Relaxed surfaces of Ba3Hf2O7 (I4/mmm)

Miller indices refer to the conventional cell with roughly a = 4.2 Å, c = 21.9 Å. A slab's termination, or an adsorbate's site, needn't be the most stable one. Unless it was free, the lattice is the bulk crystal's, which may come from another functional.

A (100) slab (12 Ba, 8 Hf and 28 O atoms), relaxed in r2SCAN with the first 24 atoms held:
48
Lattice="4.1738 0 0 0 21.8145 0 0 0 22.0607" pbc="T T F"
Ba 0 0 9.987
O 2.087 2.091 9.987
Ba 0 4.06 9.987
O 0 6.715 9.987
Hf 0 8.795 9.987
O 2.087 8.816 9.987
O 0 10.907 9.987
Hf 0 13.019 9.987
O 2.087 12.998 9.987
O 0 15.099 9.987
Ba 0 17.755 9.987
O 2.087 19.724 9.987
O 2.087 0 12.074
O 0 2.091 12.074
Hf 2.087 2.112 12.074
O 2.087 4.192 12.074
Ba 2.087 6.848 12.074
O 0 8.816 12.074
Ba 2.087 10.907 12.074
O 0 12.998 12.074
Ba 2.087 14.967 12.074
O 2.087 17.622 12.074
O 0 19.724 12.074
Hf 2.087 19.703 12.074
O 0 2.115 7.914
O 0 8.795 7.94
O 0 13.02 7.94
O 0 19.7 7.914
Hf 2.087 2.118 8.029
Hf 2.087 19.696 8.029
O 2.087 0 8.051
Ba 2.087 6.802 8.062
Ba 2.087 10.907 8.072
Ba 2.087 15.012 8.062
O 2.087 4.198 8.186
O 2.087 17.617 8.186
O 0 6.71 13.874
O 0 15.105 13.874
Ba 0 0 13.989
Ba 0 4.105 13.999
Hf 0 8.789 14.032
O 0 10.907 14.009
Hf 0 13.026 14.032
Ba 0 17.71 13.999
O 2.087 2.112 14.121
O 2.087 8.793 14.147
O 2.087 13.022 14.147
O 2.087 19.702 14.121

A (100) slab (12 Ba, 8 Hf and 28 O atoms), relaxed in r2SCAN with the first 24 atoms held:
48
Lattice="4.1738 0 0 0 21.8145 0 0 0 22.0607" pbc="T T F"
O 0 2.115 6.664
O 0 8.795 6.69
O 0 13.02 6.69
O 0 19.7 6.664
O 2.087 0 6.801
Hf 2.087 2.118 6.779
Ba 2.087 6.802 6.812
Ba 2.087 10.907 6.822
Ba 2.087 15.012 6.812
Hf 2.087 19.696 6.779
O 2.087 4.198 6.936
O 2.087 17.617 6.936
Ba 0 0 8.737
O 2.087 2.091 8.737
Ba 0 4.06 8.737
O 0 6.715 8.737
Hf 0 8.795 8.737
O 2.087 8.816 8.737
O 0 10.907 8.737
Hf 0 13.019 8.737
O 2.087 12.998 8.737
O 0 15.099 8.737
Ba 0 17.755 8.737
O 2.087 19.724 8.737
O 2.087 0 10.903
O 0 2.084 10.867
Hf 2.087 2.109 10.932
Ba 2.087 6.849 10.925
O 0 8.877 10.867
O 0 12.937 10.867
Ba 2.087 14.965 10.925
O 0 19.731 10.867
Hf 2.087 19.706 10.932
O 2.087 4.188 11.009
Ba 2.087 10.907 10.982
O 2.087 17.627 11.009
O 0 6.721 12.678
O 0 15.093 12.678
Ba 0 0 12.811
Ba 0 4.11 12.819
Hf 0 8.796 12.826
Hf 0 13.019 12.826
Ba 0 17.704 12.819
O 2.087 8.796 12.94
O 0 10.907 12.885
O 2.087 13.018 12.94
O 2.087 2.063 12.954
O 2.087 19.751 12.954

A (100) slab with F added as an adsorbate (24 Ba, 1 F, 16 Hf and 56 O atoms), relaxed in r2SCAN with the first 48 atoms held:
97
Lattice="8.3477 0 0 0 21.8145 0 0 0 22.0607" pbc="T T F"
O 0 2.115 6.664
O 4.174 2.115 6.664
O 0 8.795 6.69
O 4.174 8.795 6.69
O 0 13.02 6.69
O 4.174 13.02 6.69
O 0 19.7 6.664
O 4.174 19.7 6.664
O 2.087 0 6.801
O 6.261 0 6.801
Hf 2.087 2.118 6.779
Hf 6.261 2.118 6.779
Ba 2.087 6.802 6.812
Ba 6.261 6.802 6.812
Ba 2.087 10.907 6.822
Ba 6.261 10.907 6.822
Ba 2.087 15.012 6.812
Ba 6.261 15.012 6.812
Hf 2.087 19.696 6.779
Hf 6.261 19.696 6.779
O 2.087 4.198 6.936
O 6.261 4.198 6.936
O 2.087 17.617 6.936
O 6.261 17.617 6.936
Ba 0 0 8.737
Ba 4.174 0 8.737
O 2.087 2.091 8.737
O 6.261 2.091 8.737
Ba 0 4.06 8.737
Ba 4.174 4.06 8.737
O 0 6.715 8.737
O 4.174 6.715 8.737
Hf 0 8.795 8.737
O 2.087 8.816 8.737
Hf 4.174 8.795 8.737
O 6.261 8.816 8.737
O 0 10.907 8.737
O 4.174 10.907 8.737
Hf 0 13.019 8.737
O 2.087 12.998 8.737
Hf 4.174 13.019 8.737
O 6.261 12.998 8.737
O 0 15.099 8.737
O 4.174 15.099 8.737
Ba 0 17.755 8.737
Ba 4.174 17.755 8.737
O 2.087 19.724 8.737
O 6.261 19.724 8.737
O 2.078 0.033 10.811
O 4.175 2.098 10.847
O 0 19.76 10.848
O 6.27 0.013 10.904
Hf 2.087 2.103 10.93
Hf 6.26 2.094 10.94
O 8.347 2.113 10.85
O 6.256 4.202 10.943
Ba 2.087 6.822 10.917
Ba 6.26 6.821 10.915
O 0 8.875 10.864
O 4.174 8.875 10.864
O 0.001 12.902 10.861
O 4.173 12.899 10.861
Ba 2.088 15.001 10.95
Ba 6.26 15.019 10.928
O 6.251 17.617 10.879
Hf 2.087 19.71 10.941
O 4.174 19.778 10.85
O 2.092 4.203 10.952
Ba 2.087 10.905 10.955
Ba 6.261 10.906 10.954
O 2.095 17.647 11.046
Hf 6.26 19.642 10.975
O 4.202 15.036 12.648
O 4.175 6.723 12.676
O 8.346 6.723 12.677
O 8.32 15.039 12.653
Ba 4.178 4.067 12.821
Ba 8.342 4.067 12.822
Hf -0.001 8.779 12.825
Hf 4.175 8.778 12.825
Hf 4.176 13.013 12.821
Hf 8.345 13.016 12.821
Ba 0.007 21.761 12.803
Ba 4.163 21.761 12.805
O 2.09 2.11 12.942
O 2.087 8.795 12.95
O 6.261 8.797 12.95
O 0.002 10.883 12.903
O 4.172 10.883 12.904
O 2.087 12.981 12.928
O 2.084 19.964 12.913
O 6.259 2.164 12.952
O 6.261 12.96 12.951
Ba 4.048 17.666 13.046
O 6.266 19.756 12.969
Ba 0.128 17.671 13.056
F 2.092 17.247 14.467

A (100) slab with F added as an adsorbate (24 Ba, 1 F, 16 Hf and 56 O atoms, net moment 0.2 μB), relaxed in r2SCAN with the first 48 atoms held:
97
Lattice="8.3477 0 0 0 21.8145 0 0 0 22.0607" pbc="T T F"
O 0 2.115 6.664
O 4.174 2.115 6.664
O 0 8.795 6.69
O 4.174 8.795 6.69
O 0 13.02 6.69
O 4.174 13.02 6.69
O 0 19.7 6.664
O 4.174 19.7 6.664
O 2.087 0 6.801
O 6.261 0 6.801
Hf 2.087 2.118 6.779
Hf 6.261 2.118 6.779
Ba 2.087 6.802 6.812
Ba 6.261 6.802 6.812
Ba 2.087 10.907 6.822
Ba 6.261 10.907 6.822
Ba 2.087 15.012 6.812
Ba 6.261 15.012 6.812
Hf 2.087 19.696 6.779
Hf 6.261 19.696 6.779
O 2.087 4.198 6.936
O 6.261 4.198 6.936
O 2.087 17.617 6.936
O 6.261 17.617 6.936
Ba 0 0 8.737
Ba 4.174 0 8.737
O 2.087 2.091 8.737
O 6.261 2.091 8.737
Ba 0 4.06 8.737
Ba 4.174 4.06 8.737
O 0 6.715 8.737
O 4.174 6.715 8.737
Hf 0 8.795 8.737
O 2.087 8.816 8.737
Hf 4.174 8.795 8.737
O 6.261 8.816 8.737
O 0 10.907 8.737
O 4.174 10.907 8.737
Hf 0 13.019 8.737
O 2.087 12.998 8.737
Hf 4.174 13.019 8.737
O 6.261 12.998 8.737
O 0 15.099 8.737
O 4.174 15.099 8.737
Ba 0 17.755 8.737
Ba 4.174 17.755 8.737
O 2.087 19.724 8.737
O 6.261 19.724 8.737
O 4.174 2.076 10.849
O 0.002 8.866 10.838
O 0 2.068 10.855
Ba 2.035 6.901 10.906
Ba 6.313 6.901 10.906
O 4.174 8.879 10.853
O 4.174 12.946 10.865
O 0 12.952 10.867
Ba 2.085 14.948 10.921
Ba 6.263 14.948 10.921
O 0 19.727 10.854
Hf 2.087 19.704 10.946
O 4.174 19.724 10.854
Hf 6.261 19.704 10.946
O 2.088 21.807 10.881
O 6.259 21.807 10.881
Hf 2.086 2.113 10.951
Hf 6.262 2.113 10.951
O 2.083 4.181 11.017
O 6.264 4.181 11.017
Ba 2.031 10.837 10.961
Ba 6.315 10.837 10.962
O 2.087 17.62 10.994
O 6.261 17.62 10.994
O 0.001 6.697 12.625
O 4.173 6.728 12.692
O 0 15.087 12.684
O 4.174 15.085 12.684
Ba 0 0.013 12.819
Ba 4.174 0.018 12.82
Ba 0 4.168 12.835
Ba 4.173 4.166 12.81
Hf 4.174 8.781 12.818
O 6.243 8.814 12.848
Hf 0 13 12.833
Hf 4.174 13.002 12.82
Ba 0 17.686 12.822
Ba 4.174 17.687 12.82
O 2.106 8.815 12.851
O 0 10.917 12.872
O 4.174 10.91 12.914
O 2.094 2.023 12.954
O 6.253 2.023 12.954
O 2.087 13.01 12.951
O 6.261 13.01 12.951
O 2.086 19.739 12.954
O 6.262 19.739 12.954
Hf 8.347 8.749 13.069
F 8.345 8.589 15.016

A (100) slab with F added as an adsorbate (24 Ba, 1 F, 16 Hf and 56 O atoms), relaxed in r2SCAN with the first 48 atoms held:
97
Lattice="8.3477 0 0 0 21.8145 0 0 0 22.0607" pbc="T T F"
O 0 2.115 6.664
O 4.174 2.115 6.664
O 0 8.795 6.69
O 4.174 8.795 6.69
O 0 13.02 6.69
O 4.174 13.02 6.69
O 0 19.7 6.664
O 4.174 19.7 6.664
O 2.087 0 6.801
O 6.261 0 6.801
Hf 2.087 2.118 6.779
Hf 6.261 2.118 6.779
Ba 2.087 6.802 6.812
Ba 6.261 6.802 6.812
Ba 2.087 10.907 6.822
Ba 6.261 10.907 6.822
Ba 2.087 15.012 6.812
Ba 6.261 15.012 6.812
Hf 2.087 19.696 6.779
Hf 6.261 19.696 6.779
O 2.087 4.198 6.936
O 6.261 4.198 6.936
O 2.087 17.617 6.936
O 6.261 17.617 6.936
Ba 0 0 8.737
Ba 4.174 0 8.737
O 2.087 2.091 8.737
O 6.261 2.091 8.737
Ba 0 4.06 8.737
Ba 4.174 4.06 8.737
O 0 6.715 8.737
O 4.174 6.715 8.737
Hf 0 8.795 8.737
O 2.087 8.816 8.737
Hf 4.174 8.795 8.737
O 6.261 8.816 8.737
O 0 10.907 8.737
O 4.174 10.907 8.737
Hf 0 13.019 8.737
O 2.087 12.998 8.737
Hf 4.174 13.019 8.737
O 6.261 12.998 8.737
O 0 15.099 8.737
O 4.174 15.099 8.737
Ba 0 17.755 8.737
Ba 4.174 17.755 8.737
O 2.087 19.724 8.737
O 6.261 19.724 8.737
O 0 19.797 10.705
O 4.174 2.156 10.819
O 2.125 0.001 10.897
O 6.223 0.001 10.897
O 0 2.06 10.869
Ba 2.086 6.816 10.922
Ba 6.262 6.816 10.922
O 0 8.877 10.865
O 4.174 8.88 10.865
O 0 12.913 10.867
O 4.174 12.929 10.872
O 2.018 17.622 10.918
O 6.33 17.622 10.917
Hf 2.069 19.689 10.919
Hf 6.279 19.689 10.919
Hf 2.099 2.086 10.956
Hf 6.249 2.086 10.956
O 2.053 4.191 10.968
O 6.295 4.191 10.968
Ba 2.089 10.908 10.96
Ba 6.259 10.908 10.96
Ba 2.105 15.017 10.957
Ba 6.243 15.017 10.957
O 4.174 19.691 10.967
O 0 6.724 12.679
O 4.174 6.724 12.675
O 0 15.045 12.693
O 4.174 15.049 12.736
Ba 0 4.063 12.821
Ba 4.174 4.054 12.836
Hf 0 8.777 12.826
Hf 4.174 8.778 12.825
Hf 0 13.015 12.826
Hf 4.174 13.023 12.839
Ba 0 17.748 12.844
Ba 0 21.733 12.826
O 2.087 8.798 12.948
O 6.261 8.799 12.948
O 0 10.886 12.907
O 4.174 10.886 12.909
O 1.842 19.699 12.893
O 6.506 19.699 12.893
O 2.117 2.125 12.962
O 6.231 2.125 12.962
O 2.086 12.971 12.953
O 6.262 12.971 12.953
Ba 4.174 21.709 13.022
Ba 4.175 17.938 13.105
F 4.173 19.841 14.694

A (100) slab (24 Ba, 16 Hf and 56 O atoms), relaxed in r2SCAN with the first 48 atoms held:
96
Lattice="8.3477 0 0 0 21.8145 0 0 0 22.0607" pbc="T T F"
O 0 2.115 6.664
O 4.174 2.115 6.664
O 0 8.795 6.69
O 4.174 8.795 6.69
O 0 13.02 6.69
O 4.174 13.02 6.69
O 0 19.7 6.664
O 4.174 19.7 6.664
O 2.087 0 6.801
O 6.261 0 6.801
Hf 2.087 2.118 6.779
Hf 6.261 2.118 6.779
Ba 2.087 6.802 6.812
Ba 6.261 6.802 6.812
Ba 2.087 10.907 6.822
Ba 6.261 10.907 6.822
Ba 2.087 15.012 6.812
Ba 6.261 15.012 6.812
Hf 2.087 19.696 6.779
Hf 6.261 19.696 6.779
O 2.087 4.198 6.936
O 6.261 4.198 6.936
O 2.087 17.617 6.936
O 6.261 17.617 6.936
Ba 0 0 8.737
Ba 4.174 0 8.737
O 2.087 2.091 8.737
O 6.261 2.091 8.737
Ba 0 4.06 8.737
Ba 4.174 4.06 8.737
O 0 6.715 8.737
O 4.174 6.715 8.737
Hf 0 8.795 8.737
O 2.087 8.816 8.737
Hf 4.174 8.795 8.737
O 6.261 8.816 8.737
O 0 10.907 8.737
O 4.174 10.907 8.737
Hf 0 13.019 8.737
O 2.087 12.998 8.737
Hf 4.174 13.019 8.737
O 6.261 12.998 8.737
O 0 15.099 8.737
O 4.174 15.099 8.737
Ba 0 17.755 8.737
Ba 4.174 17.755 8.737
O 2.087 19.724 8.737
O 6.261 19.724 8.737
O 2.088 0.001 10.904
O 6.262 0.001 10.905
O 0.001 2.085 10.868
Hf 2.087 2.111 10.934
O 4.174 2.085 10.868
Hf 6.261 2.111 10.934
Ba 2.087 6.85 10.926
Ba 6.261 6.85 10.925
O 0 8.88 10.867
O 4.174 8.879 10.867
O 0 12.939 10.867
O 4.174 12.939 10.866
Ba 2.087 14.966 10.925
Ba 6.26 14.966 10.925
O 0.001 19.732 10.869
Hf 2.087 19.704 10.935
O 4.174 19.732 10.868
Hf 6.261 19.704 10.935
O 2.088 4.19 11.009
O 6.261 4.19 11.009
Ba 2.088 10.908 10.981
Ba 6.262 10.908 10.981
O 2.087 17.626 11.01
O 6.262 17.626 11.011
O 0.001 6.723 12.677
O 4.174 6.723 12.678
O 0.001 15.096 12.678
O 4.174 15.096 12.678
Ba 0 0 12.81
Ba 4.175 0 12.81
Ba 0 4.113 12.82
Ba 4.174 4.113 12.82
Hf 0 8.797 12.826
Hf 4.174 8.797 12.826
Hf 0 13.021 12.826
Hf 4.174 13.021 12.826
Ba 0 17.701 12.821
Ba 4.174 17.702 12.821
O 2.087 8.797 12.941
O 6.261 8.797 12.941
O 0 10.91 12.883
O 4.174 10.91 12.884
O 2.087 13.023 12.94
O 6.261 13.023 12.94
O 2.087 2.069 12.955
O 6.261 2.069 12.955
O 2.088 19.748 12.956
O 6.26 19.749 12.956

A (100) slab with F added as an adsorbate (24 Ba, 1 F, 16 Hf and 56 O atoms, net moment 1 μB), relaxed in HSE06+D4 with the first 48 atoms held:
97
Lattice="8.3477 0 0 0 21.8145 0 0 0 22.0607" pbc="T T F"
O 0 2.115 6.664
O 4.174 2.115 6.664
O 0 8.795 6.69
O 4.174 8.795 6.69
O 0 13.02 6.69
O 4.174 13.02 6.69
O 0 19.7 6.664
O 4.174 19.7 6.664
O 2.087 0 6.801
O 6.261 0 6.801
Hf 2.087 2.118 6.779
Hf 6.261 2.118 6.779
Ba 2.087 6.802 6.812
Ba 6.261 6.802 6.812
Ba 2.087 10.907 6.822
Ba 6.261 10.907 6.822
Ba 2.087 15.012 6.812
Ba 6.261 15.012 6.812
Hf 2.087 19.696 6.779
Hf 6.261 19.696 6.779
O 2.087 4.198 6.936
O 6.261 4.198 6.936
O 2.087 17.617 6.936
O 6.261 17.617 6.936
Ba 0 0 8.737
Ba 4.174 0 8.737
O 2.087 2.091 8.737
O 6.261 2.091 8.737
Ba 0 4.06 8.737
Ba 4.174 4.06 8.737
O 0 6.715 8.737
O 4.174 6.715 8.737
Hf 0 8.795 8.737
O 2.087 8.816 8.737
Hf 4.174 8.795 8.737
O 6.261 8.816 8.737
O 0 10.907 8.737
O 4.174 10.907 8.737
Hf 0 13.019 8.737
O 2.087 12.998 8.737
Hf 4.174 13.019 8.737
O 6.261 12.998 8.737
O 0 15.099 8.737
O 4.174 15.099 8.737
Ba 0 17.755 8.737
Ba 4.174 17.755 8.737
O 2.087 19.724 8.737
O 6.261 19.724 8.737
O 2.078 0.037 10.786
O 4.175 2.102 10.837
O 8.346 2.119 10.836
O 0 8.882 10.849
O 0.001 12.889 10.846
O 4.173 12.888 10.846
O 0.001 19.759 10.834
O 4.173 19.773 10.829
O 6.269 0.015 10.891
Hf 2.087 2.106 10.912
Hf 6.26 2.096 10.923
O 2.094 4.206 10.921
O 6.253 4.205 10.911
Ba 2.087 6.82 10.904
Ba 6.26 6.818 10.901
O 4.174 8.88 10.85
Ba 2.087 10.903 10.939
Ba 6.261 10.904 10.937
Ba 2.088 14.992 10.931
Ba 6.261 15.02 10.918
O 6.255 17.615 10.871
Hf 2.087 19.714 10.923
O 2.09 17.649 11.041
Hf 6.26 19.641 10.959
O 8.346 6.729 12.645
O 4.203 15.03 12.616
O 8.319 15.031 12.615
O 4.175 6.729 12.65
Ba 4.18 4.065 12.779
Ba 8.342 4.059 12.781
Hf 4.175 8.773 12.803
Hf 8.347 8.772 12.802
Hf 4.177 13.014 12.799
Hf 8.346 13.014 12.798
Ba 0.012 21.749 12.772
Ba 4.163 21.747 12.774
O 2.084 2.133 12.918
O 6.264 2.193 12.928
O 2.087 8.802 12.92
O 6.261 8.804 12.92
O 0.005 10.884 12.888
O 4.169 10.883 12.89
O 6.261 12.949 12.92
O 2.087 12.978 12.896
O 6.255 19.767 12.946
O 2.092 20.006 12.886
Ba 0.133 17.643 13.01
Ba 4.039 17.647 13.01
F 2.085 17.276 14.445

A (100) slab (24 Ba, 16 Hf and 56 O atoms), relaxed in HSE06+D4 with the first 48 atoms held:
96
Lattice="8.3477 0 0 0 21.8145 0 0 0 22.0607" pbc="T T F"
O 0 2.115 6.664
O 4.174 2.115 6.664
O 0 8.795 6.69
O 4.174 8.795 6.69
O 0 13.02 6.69
O 4.174 13.02 6.69
O 0 19.7 6.664
O 4.174 19.7 6.664
O 2.087 0 6.801
O 6.261 0 6.801
Hf 2.087 2.118 6.779
Hf 6.261 2.118 6.779
Ba 2.087 6.802 6.812
Ba 6.261 6.802 6.812
Ba 2.087 10.907 6.822
Ba 6.261 10.907 6.822
Ba 2.087 15.012 6.812
Ba 6.261 15.012 6.812
Hf 2.087 19.696 6.779
Hf 6.261 19.696 6.779
O 2.087 4.198 6.936
O 6.261 4.198 6.936
O 2.087 17.617 6.936
O 6.261 17.617 6.936
Ba 0 0 8.737
Ba 4.174 0 8.737
O 2.087 2.091 8.737
O 6.261 2.091 8.737
Ba 0 4.06 8.737
Ba 4.174 4.06 8.737
O 0 6.715 8.737
O 4.174 6.715 8.737
Hf 0 8.795 8.737
O 2.087 8.816 8.737
Hf 4.174 8.795 8.737
O 6.261 8.816 8.737
O 0 10.907 8.737
O 4.174 10.907 8.737
Hf 0 13.019 8.737
O 2.087 12.998 8.737
Hf 4.174 13.019 8.737
O 6.261 12.998 8.737
O 0 15.099 8.737
O 4.174 15.099 8.737
Ba 0 17.755 8.737
Ba 4.174 17.755 8.737
O 2.087 19.724 8.737
O 6.261 19.724 8.737
O 2.087 0 10.89
O 6.261 0 10.89
O 0 2.085 10.855
Hf 2.087 2.11 10.92
O 4.174 2.085 10.855
Hf 6.261 2.11 10.92
Ba 2.087 6.852 10.916
Ba 6.261 6.852 10.916
O 0 8.88 10.855
O 4.174 8.88 10.855
O 0 12.935 10.855
O 4.174 12.935 10.855
Ba 2.087 14.962 10.916
Ba 6.261 14.962 10.916
O 0 19.73 10.855
Hf 2.087 19.705 10.92
O 4.174 19.73 10.855
Hf 6.261 19.705 10.92
O 2.087 4.188 10.995
O 6.261 4.188 10.995
Ba 2.087 10.907 10.971
Ba 6.261 10.907 10.971
O 2.087 17.626 10.995
O 6.261 17.626 10.995
O 0 6.725 12.653
O 4.174 6.725 12.653
O 0 15.089 12.653
O 4.174 15.089 12.653
Ba 0 0 12.774
Ba 4.174 0 12.774
Ba 0 4.118 12.771
Ba 4.174 4.118 12.771
Hf 0 8.797 12.808
Hf 4.174 8.797 12.808
Hf 0 13.018 12.808
Hf 4.174 13.018 12.808
Ba 0 17.697 12.771
Ba 4.174 17.697 12.771
O 2.087 2.068 12.933
O 6.261 2.068 12.933
O 2.087 8.796 12.918
O 6.261 8.796 12.918
O 0 10.907 12.864
O 4.174 10.907 12.864
O 2.087 13.018 12.918
O 6.261 13.018 12.918
O 2.087 19.747 12.933
O 6.261 19.747 12.933
